Relaxed structures from a DFT study of an adlayer of SiF on Si-terminated IrSi(011) (axes b < a < c)

They can include metastable forms and reference structures, such as a clean host or a free molecule. Learned potentials proposed many of the starting structures, and made any amorphous part.

A slab (F8Ir48Si56), relaxed in rev-vdW-DF2 with the first 48 atoms held:
112
Lattice="13.176 0 0 -5.5698 11.9409 0 0 0 25" pbc="T T F"
Si 6.923 2.416 6
Si -0.296 2.818 6
Si 2.237 5.401 6
Si 8.194 5.803 6
Si -2.449 8.386 6
Si 3.507 8.788 6
Si 6.04 11.371 6
Si -1.179 11.774 6
Ir 0.398 0.6 6.788
Ir 4.62 2.107 6.788
Ir 8.888 3.585 6.788
Ir -0.066 5.092 6.788
Ir 4.201 6.571 6.788
Ir 8.423 8.078 6.788
Ir -0.485 9.556 6.788
Ir 3.737 11.063 6.788
Ir 6.696 0.194 7.05
Ir 10.963 1.672 7.05
Ir 2.009 3.179 7.05
Ir 6.277 4.657 7.05
Ir -2.677 6.164 7.05
Ir 1.59 7.643 7.05
Ir 5.812 9.15 7.05
Ir -3.096 10.628 7.05
Si 2.703 0.961 7.837
Si 8.66 1.364 7.837
Si 11.193 3.947 7.837
Si 3.973 4.349 7.837
Si 6.506 6.932 7.837
Si -0.713 7.334 7.837
Si 1.82 9.917 7.837
Si 7.777 10.319 7.837
Si 12.434 0.724 8.916
Si 5.215 1.126 8.916
Si 7.747 3.709 8.916
Si 0.528 4.111 8.916
Si 3.061 6.694 8.916
Si 9.018 7.096 8.916
Si -1.625 9.68 8.916
Si 4.331 10.082 8.916
Ir 10.131 0.415 9.704
Ir 1.222 1.894 9.704
Ir 5.444 3.401 9.704
Ir 9.712 4.879 9.704
Ir 0.758 6.386 9.704
Ir 5.025 7.864 9.704
Ir -3.929 9.371 9.704
Ir 0.339 10.849 9.704
Ir 6.653 10.475 9.93
Ir 3.307 0.005 10.035
Ir 7.537 1.498 10.026
Ir -1.355 3.015 9.954
Ir 2.849 4.482 10.008
Ir 7.128 5.991 10.032
Ir -1.838 7.48 10.009
Ir 2.417 8.937 9.966
Si 3.493 2.286 10.71
Si 9.528 2.659 10.699
Si -1.18 5.275 10.706
Si 4.83 5.645 10.731
Si 7.317 8.285 10.714
Si 0.146 8.629 10.712
Si 2.618 11.225 10.722
Si -4.564 11.603 10.762
Si 0.146 2.031 11.844
Si 6.069 2.412 11.787
Si 1.408 5.404 11.786
Si -3.32 8.415 11.816
Si 5.171 11.354 11.819
Si 8.602 4.998 11.856
Si 3.886 8.021 11.858
Si -0.783 11.002 11.867
Ir 10.991 1.741 12.484
Ir 5.906 9.132 12.51
Ir 6.302 4.691 12.703
Ir 1.619 7.692 12.706
Ir 3.225 10.222 12.73
Ir 4.088 1.227 12.819
Ir -0.559 4.207 12.813
Ir -2.636 6.136 12.839
Ir 7.94 7.18 12.824
Ir -3.095 10.633 12.813
Ir 6.716 0.22 12.898
Ir 8.338 2.693 12.909
Ir 2.044 3.201 12.919
Ir 3.661 5.757 12.95
Ir -1.021 8.716 12.906
Ir 7.447 11.737 12.927
Si 4.38 3.523 13.503
Si 10.326 3.853 13.512
Si -0.318 6.499 13.498
Si 5.64 6.988 13.526
Si 0.95 9.905 13.519
Si 1.814 0.927 13.585
Si 9.151 0.467 13.67
Si 8.037 9.49 13.695
Si 6.86 3.432 14.635
Si 11.33 0.511 14.667
Si 5.645 1.349 14.665
Si 0.973 4.364 14.678
Si 2.143 6.473 14.663
Si 9.496 7.251 14.655
Si -2.518 9.34 14.688
Si 7.069 10.594 15.554
F 11.608 1.635 15.806
F 5.323 0.74 16.115
F 0.648 3.784 16.138
F 7.22 4.08 16.058
F 9.19 6.551 16.07
F 2.469 7.155 16.082
F -2.062 9.934 16.108
F -4.921 11.36 16.392

A slab (F9Ir48Si57), relaxed in rev-vdW-DF2 with the first 48 atoms held:
114
Lattice="13.176 0 0 -5.5698 11.9409 0 0 0 25" pbc="T T F"
Si 6.923 2.416 6
Si -0.296 2.818 6
Si 2.237 5.401 6
Si 8.194 5.803 6
Si -2.449 8.386 6
Si 3.507 8.788 6
Si 6.04 11.371 6
Si -1.179 11.774 6
Ir 0.398 0.6 6.788
Ir 4.62 2.107 6.788
Ir 8.888 3.585 6.788
Ir -0.066 5.092 6.788
Ir 4.201 6.571 6.788
Ir 8.423 8.078 6.788
Ir -0.485 9.556 6.788
Ir 3.737 11.063 6.788
Ir 6.696 0.194 7.05
Ir 10.963 1.672 7.05
Ir 2.009 3.179 7.05
Ir 6.277 4.657 7.05
Ir -2.677 6.164 7.05
Ir 1.59 7.643 7.05
Ir 5.812 9.15 7.05
Ir -3.096 10.628 7.05
Si 2.703 0.961 7.837
Si 8.66 1.364 7.837
Si 11.193 3.947 7.837
Si 3.973 4.349 7.837
Si 6.506 6.932 7.837
Si -0.713 7.334 7.837
Si 1.82 9.917 7.837
Si 7.777 10.319 7.837
Si 12.434 0.724 8.916
Si 5.215 1.126 8.916
Si 7.747 3.709 8.916
Si 0.528 4.111 8.916
Si 3.061 6.694 8.916
Si 9.018 7.096 8.916
Si -1.625 9.68 8.916
Si 4.331 10.082 8.916
Ir 10.131 0.415 9.704
Ir 1.222 1.894 9.704
Ir 5.444 3.401 9.704
Ir 9.712 4.879 9.704
Ir 0.758 6.386 9.704
Ir 5.025 7.864 9.704
Ir -3.929 9.371 9.704
Ir 0.339 10.849 9.704
Ir 3.319 0.009 10.03
Ir 7.539 1.499 9.988
Ir -1.372 2.999 10.039
Ir 2.854 4.5 9.956
Ir 7.106 5.978 10.031
Ir -1.834 7.476 9.998
Ir 2.437 8.972 10.012
Ir 6.661 10.466 10.023
Si 3.508 2.303 10.704
Si -1.166 5.283 10.709
Si 7.313 8.261 10.707
Si 0.153 8.619 10.748
Si 2.629 11.247 10.707
Si -4.522 11.607 10.741
Si 9.514 2.646 10.758
Si 4.814 5.64 10.776
Si 6.128 2.462 11.789
Si 8.604 5.037 11.849
Si 1.425 5.45 11.8
Si -3.268 8.446 11.787
Si 5.204 11.423 11.792
Si 0.148 2.017 11.88
Si 3.953 8.024 11.864
Si -0.746 11.008 11.854
Ir 2.11 3.244 12.625
Ir 1.655 7.705 12.738
Ir 6.76 0.259 12.823
Ir 4.094 1.207 12.803
Ir 11.022 1.729 12.774
Ir -0.563 4.207 12.808
Ir 6.326 4.689 12.824
Ir -2.628 6.241 12.799
Ir 7.9 7.199 12.818
Ir 3.238 10.207 12.827
Ir -3.045 10.669 12.797
Ir 5.86 9.205 12.887
Ir 7.47 11.721 12.917
Ir 8.412 2.816 13.025
Ir 3.701 5.801 13.04
Ir -0.97 8.79 12.994
Si 4.352 3.528 13.409
Si 9.073 0.562 13.513
Si -0.298 6.54 13.454
Si 8.188 9.492 13.48
Si 10.354 3.989 13.563
Si 5.651 6.955 13.626
Si 0.985 9.943 13.588
Si 1.846 0.919 13.735
Si 5.629 1.306 14.639
Si 9.488 7.285 14.646
Si 11.571 0.466 14.688
Si 6.824 3.384 14.734
Si 2.075 6.397 14.706
Si -2.53 9.395 14.72
Si 4.796 10.324 14.678
Si 1.789 2.812 15.036
Si 0.356 4.622 15.027
F 3.131 3.053 15.948
F 5.345 0.584 16.047
F 11.924 1.121 16.116
F 9.186 6.595 16.065
F 2.327 7.156 16.105
F 4.481 9.686 16.12
F 7.117 4.019 16.18
F -2.256 10.036 16.167
F -0.668 4.868 16.26

A slab (F9Ir48Si57), relaxed in rev-vdW-DF2 with the first 48 atoms held:
114
Lattice="13.176 0 0 -5.5698 11.9409 0 0 0 25" pbc="T T F"
Si 6.923 2.416 6
Si -0.296 2.818 6
Si 2.237 5.401 6
Si 8.194 5.803 6
Si -2.449 8.386 6
Si 3.507 8.788 6
Si 6.04 11.371 6
Si -1.179 11.774 6
Ir 0.398 0.6 6.788
Ir 4.62 2.107 6.788
Ir 8.888 3.585 6.788
Ir -0.066 5.092 6.788
Ir 4.201 6.571 6.788
Ir 8.423 8.078 6.788
Ir -0.485 9.556 6.788
Ir 3.737 11.063 6.788
Ir 6.696 0.194 7.05
Ir 10.963 1.672 7.05
Ir 2.009 3.179 7.05
Ir 6.277 4.657 7.05
Ir -2.677 6.164 7.05
Ir 1.59 7.643 7.05
Ir 5.812 9.15 7.05
Ir -3.096 10.628 7.05
Si 2.703 0.961 7.837
Si 8.66 1.364 7.837
Si 11.193 3.947 7.837
Si 3.973 4.349 7.837
Si 6.506 6.932 7.837
Si -0.713 7.334 7.837
Si 1.82 9.917 7.837
Si 7.777 10.319 7.837
Si 12.434 0.724 8.916
Si 5.215 1.126 8.916
Si 7.747 3.709 8.916
Si 0.528 4.111 8.916
Si 3.061 6.694 8.916
Si 9.018 7.096 8.916
Si -1.625 9.68 8.916
Si 4.331 10.082 8.916
Ir 10.131 0.415 9.704
Ir 1.222 1.894 9.704
Ir 5.444 3.401 9.704
Ir 9.712 4.879 9.704
Ir 0.758 6.386 9.704
Ir 5.025 7.864 9.704
Ir -3.929 9.371 9.704
Ir 0.339 10.849 9.704
Ir 3.31 0.013 10.025
Ir 7.539 1.502 10.007
Ir -1.369 2.995 10.022
Ir 2.854 4.501 10.032
Ir 7.126 5.985 10.033
Ir -1.837 7.474 10.005
Ir 2.429 8.963 10.041
Ir 6.657 10.462 9.992
Si 3.504 2.293 10.709
Si 9.528 2.647 10.742
Si -1.178 5.274 10.697
Si 4.858 5.644 10.733
Si 7.312 8.272 10.701
Si 0.143 8.625 10.748
Si 2.631 11.249 10.701
Si -4.545 11.611 10.758
Si 6.116 2.47 11.79
Si 8.619 5.039 11.85
Si 1.394 5.453 11.81
Si -3.276 8.453 11.792
Si 5.228 11.428 11.785
Si 0.163 2.078 11.87
Si 3.946 7.992 11.881
Si -0.749 11.034 11.85
Ir 4.115 1.258 12.829
Ir 11.031 1.723 12.77
Ir -0.588 4.243 12.819
Ir 6.346 4.728 12.771
Ir 3.643 5.719 12.81
Ir -2.654 6.224 12.847
Ir 7.908 7.221 12.811
Ir 1.633 7.701 12.813
Ir 5.857 9.224 12.797
Ir 3.222 10.191 12.8
Ir -3.04 10.697 12.783
Ir 6.747 0.255 12.874
Ir 8.391 2.778 12.961
Ir 2.048 3.254 12.951
Ir -1 8.79 12.971
Ir 7.516 11.767 13.002
Si 4.392 3.545 13.443
Si -0.342 6.533 13.421
Si 9.082 0.537 13.5
Si 8.176 9.514 13.487
Si 1.851 0.994 13.623
Si 10.33 3.96 13.586
Si 0.961 9.944 13.581
Si 5.687 6.963 13.704
Si 4.807 10.291 14.628
Si 11.523 0.463 14.709
Si 5.688 1.373 14.674
Si 6.862 3.473 14.695
Si 1.007 4.461 14.689
Si 9.452 7.328 14.654
Si -2.538 9.423 14.71
Si 1.836 6.746 14.99
Si 4.094 6.347 15.232
F 5.381 0.712 16.107
F 0.6 3.784 16.093
F 7.28 4.076 16.122
F 4.435 5.021 16.126
F 9.142 6.677 16.09
F 4.48 9.639 16.067
F 11.786 1.112 16.155
F 1.074 7.528 16.198
F -2.249 10.069 16.151

A slab (F10Ir48Si58), relaxed in rev-vdW-DF2 with the first 48 atoms held:
116
Lattice="13.176 0 0 -5.5698 11.9409 0 0 0 25" pbc="T T F"
Si 6.923 2.416 6
Si -0.296 2.818 6
Si 2.237 5.401 6
Si 8.194 5.803 6
Si -2.449 8.386 6
Si 3.507 8.788 6
Si 6.04 11.371 6
Si -1.179 11.774 6
Ir 0.398 0.6 6.788
Ir 4.62 2.107 6.788
Ir 8.888 3.585 6.788
Ir -0.066 5.092 6.788
Ir 4.201 6.571 6.788
Ir 8.423 8.078 6.788
Ir -0.485 9.556 6.788
Ir 3.737 11.063 6.788
Ir 6.696 0.194 7.05
Ir 10.963 1.672 7.05
Ir 2.009 3.179 7.05
Ir 6.277 4.657 7.05
Ir -2.677 6.164 7.05
Ir 1.59 7.643 7.05
Ir 5.812 9.15 7.05
Ir -3.096 10.628 7.05
Si 2.703 0.961 7.837
Si 8.66 1.364 7.837
Si 11.193 3.947 7.837
Si 3.973 4.349 7.837
Si 6.506 6.932 7.837
Si -0.713 7.334 7.837
Si 1.82 9.917 7.837
Si 7.777 10.319 7.837
Si 12.434 0.724 8.916
Si 5.215 1.126 8.916
Si 7.747 3.709 8.916
Si 0.528 4.111 8.916
Si 3.061 6.694 8.916
Si 9.018 7.096 8.916
Si -1.625 9.68 8.916
Si 4.331 10.082 8.916
Ir 10.131 0.415 9.704
Ir 1.222 1.894 9.704
Ir 5.444 3.401 9.704
Ir 9.712 4.879 9.704
Ir 0.758 6.386 9.704
Ir 5.025 7.864 9.704
Ir -3.929 9.371 9.704
Ir 0.339 10.849 9.704
Ir 3.316 0.008 10.03
Ir 7.54 1.504 10.011
Ir -1.368 2.993 10.04
Ir 2.856 4.513 9.991
Ir 7.121 5.981 10.034
Ir -1.834 7.483 10.02
Ir 2.436 8.962 10.038
Ir 6.66 10.469 10.009
Si 3.488 2.303 10.711
Si 9.525 2.646 10.731
Si -1.173 5.276 10.696
Si 4.847 5.647 10.725
Si 7.304 8.269 10.698
Si 0.156 8.621 10.728
Si 2.625 11.247 10.696
Si -4.531 11.613 10.73
Si 6.088 2.43 11.786
Si 8.582 5.014 11.843
Si 1.376 5.421 11.826
Si -3.315 8.424 11.786
Si -0.771 11 11.847
Si 5.177 11.4 11.78
Si 0.148 2.01 11.889
Si 3.934 7.961 11.883
Ir 2.085 3.219 12.689
Ir 4.082 1.19 12.8
Ir 11 1.706 12.757
Ir -0.599 4.193 12.807
Ir 6.316 4.697 12.766
Ir 3.618 5.687 12.789
Ir -2.68 6.197 12.81
Ir 7.879 7.19 12.801
Ir 1.614 7.687 12.787
Ir 5.832 9.192 12.798
Ir 3.21 10.172 12.788
Ir -3.076 10.663 12.778
Ir 6.731 0.221 12.863
Ir 8.36 2.746 12.942
Ir -1.034 8.751 12.918
Ir 7.439 11.696 12.89
Si 4.352 3.505 13.4
Si -0.354 6.506 13.385
Si 9.061 0.514 13.512
Si 10.3 3.935 13.54
Si 8.15 9.48 13.472
Si 0.935 9.912 13.552
Si 1.802 0.904 13.729
Si 5.643 6.945 13.707
Si 5.611 1.331 14.647
Si 9.444 7.282 14.639
Si 4.795 10.274 14.625
Si 11.542 0.43 14.669
Si 6.814 3.418 14.679
Si -2.549 9.381 14.688
Si 0.32 4.641 15.05
Si 1.717 6.766 14.997
Si 1.709 2.775 15.074
Si 3.994 6.334 15.188
F 5.336 0.646 16.073
F 11.878 1.077 16.104
F 2.98 2.887 16.082
F 7.242 4.003 16.109
F 9.134 6.617 16.067
F 4.474 9.631 16.067
F -2.227 10.012 16.128
F -0.779 4.829 16.231
F 4.436 5.16 16.215
F 1.05 7.671 16.174

A slab (F10Ir48Si58), relaxed in rev-vdW-DF2 with the first 48 atoms held:
116
Lattice="13.176 0 0 -5.5698 11.9409 0 0 0 25" pbc="T T F"
Si 6.923 2.416 6
Si -0.296 2.818 6
Si 2.237 5.401 6
Si 8.194 5.803 6
Si -2.449 8.386 6
Si 3.507 8.788 6
Si 6.04 11.371 6
Si -1.179 11.774 6
Ir 0.398 0.6 6.788
Ir 4.62 2.107 6.788
Ir 8.888 3.585 6.788
Ir -0.066 5.092 6.788
Ir 4.201 6.571 6.788
Ir 8.423 8.078 6.788
Ir -0.485 9.556 6.788
Ir 3.737 11.063 6.788
Ir 6.696 0.194 7.05
Ir 10.963 1.672 7.05
Ir 2.009 3.179 7.05
Ir 6.277 4.657 7.05
Ir -2.677 6.164 7.05
Ir 1.59 7.643 7.05
Ir 5.812 9.15 7.05
Ir -3.096 10.628 7.05
Si 2.703 0.961 7.837
Si 8.66 1.364 7.837
Si 11.193 3.947 7.837
Si 3.973 4.349 7.837
Si 6.506 6.932 7.837
Si -0.713 7.334 7.837
Si 1.82 9.917 7.837
Si 7.777 10.319 7.837
Si 12.434 0.724 8.916
Si 5.215 1.126 8.916
Si 7.747 3.709 8.916
Si 0.528 4.111 8.916
Si 3.061 6.694 8.916
Si 9.018 7.096 8.916
Si -1.625 9.68 8.916
Si 4.331 10.082 8.916
Ir 10.131 0.415 9.704
Ir 1.222 1.894 9.704
Ir 5.444 3.401 9.704
Ir 9.712 4.879 9.704
Ir 0.758 6.386 9.704
Ir 5.025 7.864 9.704
Ir -3.929 9.371 9.704
Ir 0.339 10.849 9.704
Ir 2.85 4.498 9.907
Ir 3.314 0.005 10.037
Ir 7.545 1.509 10.01
Ir -1.369 2.988 10.007
Ir 7.101 5.981 10.037
Ir -1.833 7.489 10.016
Ir 2.439 8.967 10.013
Ir 6.66 10.46 10.005
Si 3.514 2.31 10.698
Si 9.532 2.651 10.715
Si -1.181 5.286 10.678
Si 7.312 8.261 10.706
Si 0.163 8.613 10.741
Si 2.633 11.244 10.7
Si 4.785 5.629 10.81
Si -4.533 11.604 10.773
Si 6.069 2.426 11.789
Si 8.582 5.039 11.84
Si 1.4 5.425 11.78
Si -3.281 8.465 11.803
Si 5.224 11.39 11.787
Si 0.14 2.004 11.881
Si 3.937 7.986 11.868
Si -0.778 10.976 11.858
Ir 2.124 3.248 12.467
Ir 10.991 1.697 12.727
Ir -0.621 4.159 12.728
Ir 1.631 7.665 12.721
Ir 6.744 0.192 12.81
Ir 4.101 1.196 12.8
Ir 6.304 4.665 12.767
Ir -2.656 6.206 12.821
Ir 7.907 7.217 12.83
Ir 3.226 10.162 12.795
Ir -3.056 10.696 12.834
Ir 8.364 2.751 12.907
Ir 5.862 9.197 12.863
Ir -1.014 8.727 12.952
Ir 7.496 11.774 12.988
Ir 3.713 5.801 13.082
Si 9.056 0.518 13.486
Si 4.332 3.476 13.543
Si 10.298 3.945 13.505
Si -0.308 6.466 13.493
Si 8.18 9.523 13.491
Si 5.676 6.931 13.623
Si 0.961 9.883 13.559
Si 1.862 1.117 13.784
Si 5.655 1.278 14.623
Si 11.507 0.468 14.686
Si 6.847 3.36 14.666
Si 1.911 6.371 14.73
Si 9.501 7.292 14.659
Si -2.511 9.398 14.717
Si 4.769 10.298 14.653
Si 0.151 4.37 14.96
Si 3.263 4.307 15.38
Si 1.595 2.631 15.616
F 5.341 0.594 16.044
F 11.762 1.178 16.109
F 7.245 3.977 16.092
F -0.927 4.776 16.112
F 9.184 6.605 16.074
F 2.032 7.225 16.092
F 4.45 9.651 16.089
F -2.146 9.989 16.163
F 4.077 4.859 16.666
F 1.449 2.129 17.148

A slab (F10Ir48Si58), relaxed in rev-vdW-DF2 with the first 48 atoms held:
116
Lattice="13.176 0 0 -5.5698 11.9409 0 0 0 25" pbc="T T F"
Si 6.923 2.416 6
Si -0.296 2.818 6
Si 2.237 5.401 6
Si 8.194 5.803 6
Si -2.449 8.386 6
Si 3.507 8.788 6
Si 6.04 11.371 6
Si -1.179 11.774 6
Ir 0.398 0.6 6.788
Ir 4.62 2.107 6.788
Ir 8.888 3.585 6.788
Ir -0.066 5.092 6.788
Ir 4.201 6.571 6.788
Ir 8.423 8.078 6.788
Ir -0.485 9.556 6.788
Ir 3.737 11.063 6.788
Ir 6.696 0.194 7.05
Ir 10.963 1.672 7.05
Ir 2.009 3.179 7.05
Ir 6.277 4.657 7.05
Ir -2.677 6.164 7.05
Ir 1.59 7.643 7.05
Ir 5.812 9.15 7.05
Ir -3.096 10.628 7.05
Si 2.703 0.961 7.837
Si 8.66 1.364 7.837
Si 11.193 3.947 7.837
Si 3.973 4.349 7.837
Si 6.506 6.932 7.837
Si -0.713 7.334 7.837
Si 1.82 9.917 7.837
Si 7.777 10.319 7.837
Si 12.434 0.724 8.916
Si 5.215 1.126 8.916
Si 7.747 3.709 8.916
Si 0.528 4.111 8.916
Si 3.061 6.694 8.916
Si 9.018 7.096 8.916
Si -1.625 9.68 8.916
Si 4.331 10.082 8.916
Ir 10.131 0.415 9.704
Ir 1.222 1.894 9.704
Ir 5.444 3.401 9.704
Ir 9.712 4.879 9.704
Ir 0.758 6.386 9.704
Ir 5.025 7.864 9.704
Ir -3.929 9.371 9.704
Ir 0.339 10.849 9.704
Ir 3.327 0.026 10.009
Ir 7.537 1.496 9.982
Ir -1.369 3.006 10.04
Ir 2.862 4.502 10.021
Ir 7.133 5.988 10.023
Ir -1.858 7.447 9.959
Ir 2.412 8.972 10.034
Ir 6.658 10.465 10.003
Si 3.521 2.299 10.702
Si -1.175 5.295 10.748
Si 4.861 5.638 10.717
Si 7.327 8.271 10.713
Si 2.628 11.25 10.704
Si -4.529 11.61 10.737
Si 9.512 2.654 10.758
Si 0.088 8.606 10.863
Si 6.145 2.483 11.782
Si 1.411 5.483 11.802
Si 3.919 8.056 11.828
Si -3.213 8.419 11.814
Si 5.233 11.458 11.786
Si 0.154 2.08 11.853
Si 8.669 5.086 11.873
Si -0.718 11.012 11.864
Ir 6.365 4.714 12.749
Ir -3.021 10.71 12.678
Ir 6.78 0.3 12.833
Ir 4.137 1.246 12.806
Ir 11.052 1.739 12.799
Ir 2.101 3.237 12.826
Ir 7.89 7.222 12.809
Ir 1.67 7.703 12.788
Ir 5.849 9.238 12.795
Ir 3.242 10.236 12.837
Ir -0.511 4.254 12.858
Ir 3.724 5.774 12.919
Ir -2.561 6.274 12.868
Ir 8.444 2.849 13.028
Ir 7.525 11.784 12.984
Ir -0.931 8.86 13.206
Si 8.202 9.553 13.438
Si 9.097 0.585 13.496
Si 4.421 3.539 13.478
Si 10.409 3.977 13.549
Si 5.635 6.974 13.517
Si 1.884 0.991 13.575
Si 1.037 9.995 13.629
Si -0.233 6.536 13.702
Si 5.698 1.373 14.649
Si 11.569 0.456 14.724
Si 6.853 3.487 14.712
Si 1.095 4.314 14.671
Si 2.257 6.412 14.691
Si -2.71 9.585 14.734
Si 4.836 10.298 14.655
Si 8.461 7.812 15.093
Si -2.908 6.423 15.257
Si -1.027 7.703 15.528
F 5.393 0.701 16.079
F 0.802 3.63 16.098
F 7.08 4.198 16.138
F 10.111 5.02 16.082
F 2.653 7.03 16.119
F 4.515 9.62 16.074
F -2.655 10.457 16.092
F 11.874 1.105 16.16
F 7.37 8.115 16.248
F -0.208 8.314 16.775

A slab (F12Ir48Si60), relaxed in rev-vdW-DF2 with the first 48 atoms held:
120
Lattice="13.176 0 0 -5.5698 11.9409 0 0 0 25" pbc="T T F"
Si 6.923 2.416 6
Si -0.296 2.818 6
Si 2.237 5.401 6
Si 8.194 5.803 6
Si -2.449 8.386 6
Si 3.507 8.788 6
Si 6.04 11.371 6
Si -1.179 11.774 6
Ir 0.398 0.6 6.788
Ir 4.62 2.107 6.788
Ir 8.888 3.585 6.788
Ir -0.066 5.092 6.788
Ir 4.201 6.571 6.788
Ir 8.423 8.078 6.788
Ir -0.485 9.556 6.788
Ir 3.737 11.063 6.788
Ir 6.696 0.194 7.05
Ir 10.963 1.672 7.05
Ir 2.009 3.179 7.05
Ir 6.277 4.657 7.05
Ir -2.677 6.164 7.05
Ir 1.59 7.643 7.05
Ir 5.812 9.15 7.05
Ir -3.096 10.628 7.05
Si 2.703 0.961 7.837
Si 8.66 1.364 7.837
Si 11.193 3.947 7.837
Si 3.973 4.349 7.837
Si 6.506 6.932 7.837
Si -0.713 7.334 7.837
Si 1.82 9.917 7.837
Si 7.777 10.319 7.837
Si 12.434 0.724 8.916
Si 5.215 1.126 8.916
Si 7.747 3.709 8.916
Si 0.528 4.111 8.916
Si 3.061 6.694 8.916
Si 9.018 7.096 8.916
Si -1.625 9.68 8.916
Si 4.331 10.082 8.916
Ir 10.131 0.415 9.704
Ir 1.222 1.894 9.704
Ir 5.444 3.401 9.704
Ir 9.712 4.879 9.704
Ir 0.758 6.386 9.704
Ir 5.025 7.864 9.704
Ir -3.929 9.371 9.704
Ir 0.339 10.849 9.704
Ir -1.847 7.464 9.925
Ir 3.333 0.026 9.968
Ir 7.535 1.508 9.966
Ir -1.371 2.978 10.021
Ir 2.847 4.506 9.995
Ir 7.11 5.977 10.016
Ir 2.417 8.934 10.042
Ir 6.645 10.45 9.986
Si 3.492 2.299 10.672
Si 9.509 2.635 10.712
Si -1.141 5.27 10.666
Si 4.843 5.641 10.728
Si 7.294 8.26 10.732
Si 2.6 11.23 10.697
Si -4.54 11.618 10.684
Si 0.111 8.602 10.774
Si 6.06 2.408 11.784
Si 8.488 4.937 11.807
Si 1.343 5.433 11.823
Si -3.342 8.358 11.786
Si 5.169 11.299 11.775
Si 0.11 1.949 11.882
Si 3.93 7.937 11.913
Si -0.742 10.91 11.854
Ir -2.671 6.071 12.458
Ir -3.068 10.685 12.463
Ir 6.748 0.19 12.639
Ir 4.093 1.163 12.741
Ir 10.958 1.626 12.698
Ir 2.013 3.188 12.767
Ir -0.601 4.172 12.779
Ir 6.284 4.671 12.754
Ir 3.614 5.67 12.784
Ir 7.931 7.148 12.844
Ir 5.854 9.15 12.835
Ir 3.184 10.099 12.768
Ir 7.413 11.576 12.767
Ir 8.301 2.715 12.925
Ir 1.563 7.609 12.874
Ir -1.079 8.7 12.911
Si 8.998 0.458 13.369
Si 4.329 3.479 13.38
Si 10.306 3.858 13.416
Si 1.836 0.901 13.591
Si 8.225 9.445 13.649
Si -0.476 6.441 13.664
Si 5.687 6.917 13.717
Si 0.925 9.804 13.72
Si 1.05 4.311 14.614
Si 9.417 6.498 14.592
Si -2.736 9.677 14.561
Si 4.811 10.342 14.602
Si 6.706 3.272 14.668
Si 11.199 0.702 14.899
Si 4.983 1.523 14.97
Si 1.856 6.596 14.997
Si 0.848 11.657 15.058
Si 0.278 0.354 15.184
Si 4.115 6.244 15.221
Si -1.78 7.51 15.288
F 9.048 5.298 15.62
F -2.249 10.637 15.77
F 0.655 3.544 15.98
F 4.454 9.638 16.009
F 2.168 11.922 15.978
F 10.436 1.52 16.075
F 7.014 3.808 16.145
F 4.45 4.926 16.117
F 3.931 1.803 16.166
F 1.213 7.348 16.285
F -4.98 11.111 16.252
F -1.406 7.985 16.782

A slab (F12Ir48Si60), relaxed in rev-vdW-DF2 with the first 48 atoms held:
120
Lattice="13.176 0 0 -5.5698 11.9409 0 0 0 25" pbc="T T F"
Si 6.923 2.416 6
Si -0.296 2.818 6
Si 2.237 5.401 6
Si 8.194 5.803 6
Si -2.449 8.386 6
Si 3.507 8.788 6
Si 6.04 11.371 6
Si -1.179 11.774 6
Ir 0.398 0.6 6.788
Ir 4.62 2.107 6.788
Ir 8.888 3.585 6.788
Ir -0.066 5.092 6.788
Ir 4.201 6.571 6.788
Ir 8.423 8.078 6.788
Ir -0.485 9.556 6.788
Ir 3.737 11.063 6.788
Ir 6.696 0.194 7.05
Ir 10.963 1.672 7.05
Ir 2.009 3.179 7.05
Ir 6.277 4.657 7.05
Ir -2.677 6.164 7.05
Ir 1.59 7.643 7.05
Ir 5.812 9.15 7.05
Ir -3.096 10.628 7.05
Si 2.703 0.961 7.837
Si 8.66 1.364 7.837
Si 11.193 3.947 7.837
Si 3.973 4.349 7.837
Si 6.506 6.932 7.837
Si -0.713 7.334 7.837
Si 1.82 9.917 7.837
Si 7.777 10.319 7.837
Si 12.434 0.724 8.916
Si 5.215 1.126 8.916
Si 7.747 3.709 8.916
Si 0.528 4.111 8.916
Si 3.061 6.694 8.916
Si 9.018 7.096 8.916
Si -1.625 9.68 8.916
Si 4.331 10.082 8.916
Ir 10.131 0.415 9.704
Ir 1.222 1.894 9.704
Ir 5.444 3.401 9.704
Ir 9.712 4.879 9.704
Ir 0.758 6.386 9.704
Ir 5.025 7.864 9.704
Ir -3.929 9.371 9.704
Ir 0.339 10.849 9.704
Ir 3.307 0.002 9.933
Ir 7.527 1.488 9.899
Ir -1.382 2.992 9.892
Ir 7.102 5.973 9.929
Ir -1.831 7.463 9.932
Ir 2.855 4.498 9.966
Ir 2.408 8.945 9.98
Ir 6.655 10.451 9.964
Si 3.558 2.262 10.72
Si 9.441 2.686 10.734
Si 7.358 8.225 10.741
Si -1.116 5.218 10.786
Si 4.805 5.642 10.805
Si 0.103 8.637 10.806
Si 2.64 11.205 10.766
Si -4.58 11.619 10.777
Si 0.045 1.948 11.84
Si 6.112 2.529 11.814
Si 8.583 5.081 11.826
Si 1.367 5.477 11.796
Si -3.259 8.471 11.815
Si -0.758 11.058 11.797
Si 5.133 11.338 11.766
Si 3.837 7.906 11.862
Ir 10.913 1.795 12.36
Ir 6.887 0.353 12.525
Ir 2.023 3.058 12.473
Ir 5.802 9.029 12.506
Ir 6.333 4.891 12.59
Ir -2.546 6.186 12.56
Ir -3.074 10.846 12.552
Ir 1.582 7.765 12.732
Ir 4.216 1.293 12.954
Ir 8.069 7.328 13.002
Ir -1.036 8.864 12.988
Ir 3.519 5.58 13.098
Ir 7.255 11.567 13.069
Ir 8.343 2.908 13.198
Ir -0.425 4.327 13.163
Ir 3.257 10.257 13.154
Si 10.408 3.958 13.464
Si 9.135 0.638 13.658
Si 1.961 1.025 13.723
Si 0.824 10.215 13.747
Si 4.57 3.511 13.757
Si -0.271 6.637 13.807
Si 5.853 6.977 13.768
Si 8.352 9.554 13.764
Si 1.736 4.45 14.298
Si 5.424 10.473 14.29
Si 5.594 0.296 14.613
Si 6.695 3.747 14.683
Si 9.589 6.612 14.705
Si -2.637 9.815 14.666
Si 2.644 8.527 14.765
Si 0.035 0.897 15.026
Si -1.187 2.93 15.136
Si 4.054 6.723 15.136
Si 9.683 2.195 15.278
Si -1.62 7.676 15.391
F 9.24 5.428 15.758
F 1.826 4.123 15.866
F 5.474 10.19 15.871
F -2.29 10.801 15.904
F 6.16 0.995 15.952
F 6.84 4.461 16.105
F 1.758 8.818 16.1
F 0.072 0.138 16.448
F -0.953 3.721 16.536
F 4.052 5.983 16.559
F 8.967 2.472 16.693
F -1.131 8.167 16.847
